Relaxed structures: Fe3Co8Ga5

One point defect at a time was put into Fe3Co8Ga5: Fe vacancy (site 1 of 2); Ga-on-Fe antisite (site 1 of 2). The perfect cell has 48 atoms. Its lattice was held, and the atoms relaxed.

Fe3Co8Ga5 (R-3m), spin-polarized, relaxed in r2SCAN:
{"group": "R-3m", "cell": {"a": 4.016, "c": 39.452}, "sites": [["Co", "6c", 0, 0, 0.0624], ["Co", "6c", 0, 0, 0.1875], ["Co", "6c", 0, 0, 0.3125], ["Co", "6c", 0, 0, 0.437], ["Fe", "3a", 0, 0, 0], ["Fe", "6c", 0, 0, 0.2504], ["Ga", "3b", 0, 0, 0.5], ["Ga", "6c", 0, 0, 0.1239], ["Ga", "6c", 0, 0, 0.3747]]}

Fe3Co8Ga5 (R-3m), spin-polarized, relaxed in PBEsol:
{"group": "R-3m", "cell": {"a": 3.991, "c": 39.182}, "sites": [["Co", "6c", 0, 0, 0.0621], ["Co", "6c", 0, 0, 0.1876], ["Co", "6c", 0, 0, 0.3126], ["Co", "6c", 0, 0, 0.4367], ["Fe", "3a", 0, 0, 0], ["Fe", "6c", 0, 0, 0.2501], ["Ga", "3b", 0, 0, 0.5], ["Ga", "6c", 0, 0, 0.1237], ["Ga", "6c", 0, 0, 0.3748]]}

A neutral Fe vacancy (site 1 of 2) in Fe3Co8Ga5 (R-3m), 48-atom cell, spin-polarized, relaxed in r2SCAN:
{"group": "C2/m", "cell": {"a": 6.956, "b": 12.048, "c": 13.354, "beta": 100.0}, "sites": [["Co", "4i", 0.0616, 0, 0.1852], ["Co", "4i", 0.0626, 0.5, 0.6895], ["Co", "4i", 0.1872, 0, 0.5625], ["Co", "4i", 0.1874, 0.5, 0.0628], ["Co", "8j", 0.0623, 0.3334, 0.1869], ["Co", "8j", 0.0634, 0.167, 0.6895], ["Co", "8j", 0.1876, 0.1667, 0.0627], ["Co", "8j", 0.1878, 0.3335, 0.5627], ["Fe", "4g", 0, 0.3333, 0], ["Fe", "4i", 0.2495, 0, 0.7524], ["Fe", "8j", 0.2485, 0.166, 0.2475], ["Ga", "2d", 0, 0.5, 0.5], ["Ga", "4h", 0, 0.1667, 0.5], ["Ga", "4i", 0.1233, 0, 0.3702], ["Ga", "4i", 0.1257, 0.5, 0.8769], ["Ga", "8j", 0.1239, 0.3334, 0.3716], ["Ga", "8j", 0.1257, 0.1667, 0.8769]]}

A neutral Fe vacancy (site 1 of 2) in Fe3Co8Ga5 (R-3m), 48-atom cell, spin-polarized, relaxed in PBEsol:
{"group": "C2/m", "cell": {"a": 6.912, "b": 11.973, "c": 13.262, "beta": 100.01}, "sites": [["Co", "4i", 0.0624, 0, 0.1872], ["Co", "4i", 0.0631, 0.5, 0.6904], ["Co", "4i", 0.1834, 0.5, 0.0637], ["Co", "4i", 0.1874, 0, 0.5627], ["Co", "8j", 0.062, 0.3334, 0.1861], ["Co", "8j", 0.0637, 0.1669, 0.6903], ["Co", "8j", 0.1878, 0.3334, 0.563], ["Co", "8j", 0.19, 0.1689, 0.0636], ["Fe", "4g", 0, 0.3334, 0], ["Fe", "4i", 0.2497, 0, 0.7526], ["Fe", "8j", 0.2485, 0.1661, 0.2472], ["Ga", "2d", 0, 0.5, 0.5], ["Ga", "4h", 0, 0.1668, 0.5], ["Ga", "4i", 0.1233, 0, 0.37], ["Ga", "4i", 0.1306, 0.5, 0.8782], ["Ga", "8j", 0.1236, 0.3334, 0.3706], ["Ga", "8j", 0.1239, 0.1645, 0.8781]]}

A neutral Ga-on-Fe antisite (site 1 of 2) in Fe3Co8Ga5 (R-3m), 48-atom cell, spin-polarized, relaxed in r2SCAN:
{"group": "C2/m", "cell": {"a": 6.956, "b": 12.048, "c": 13.354, "beta": 100.0}, "sites": [["Co", "4i", 0.0629, 0, 0.1889], ["Co", "4i", 0.063, 0.5, 0.6887], ["Co", "4i", 0.1857, 0.5, 0.0633], ["Co", "4i", 0.1877, 0, 0.5625], ["Co", "8j", 0.0625, 0.3334, 0.1872], ["Co", "8j", 0.0628, 0.1666, 0.6887], ["Co", "8j", 0.1874, 0.3333, 0.5624], ["Co", "8j", 0.1888, 0.1677, 0.0633], ["Fe", "4g", 0, 0.3333, 0], ["Fe", "4i", 0.25, 0, 0.7511], ["Fe", "8j", 0.2494, 0.1665, 0.249], ["Ga", "2a", 0, 0, 0], ["Ga", "2d", 0, 0.5, 0.5], ["Ga", "4h", 0, 0.1667, 0.5], ["Ga", "4i", 0.1234, 0.5, 0.8752], ["Ga", "4i", 0.1241, 0, 0.3721], ["Ga", "8j", 0.1239, 0.3333, 0.3716], ["Ga", "8j", 0.1259, 0.1675, 0.8752]]}

A neutral Ga-on-Fe antisite (site 1 of 2) in Fe3Co8Ga5 (R-3m), 48-atom cell, spin-polarized, relaxed in PBEsol:
{"group": "C2/m", "cell": {"a": 6.912, "b": 11.973, "c": 13.262, "beta": 100.01}, "sites": [["Co", "4i", 0.0625, 0, 0.1877], ["Co", "4i", 0.0631, 0.5, 0.6893], ["Co", "4i", 0.1861, 0.5, 0.0629], ["Co", "4i", 0.1876, 0, 0.5628], ["Co", "8j", 0.0623, 0.3334, 0.1868], ["Co", "8j", 0.063, 0.1666, 0.6893], ["Co", "8j", 0.1876, 0.3333, 0.5627], ["Co", "8j", 0.1884, 0.1674, 0.0629], ["Fe", "4g", 0, 0.3334, 0], ["Fe", "4i", 0.2495, 0, 0.7505], ["Fe", "8j", 0.2495, 0.1663, 0.2495], ["Ga", "2a", 0, 0, 0], ["Ga", "2d", 0, 0.5, 0.5], ["Ga", "4h", 0, 0.1667, 0.5], ["Ga", "4i", 0.1223, 0.5, 0.8746], ["Ga", "4i", 0.1238, 0, 0.3714], ["Ga", "8j", 0.1237, 0.3333, 0.3712], ["Ga", "8j", 0.1261, 0.168, 0.8746]]}
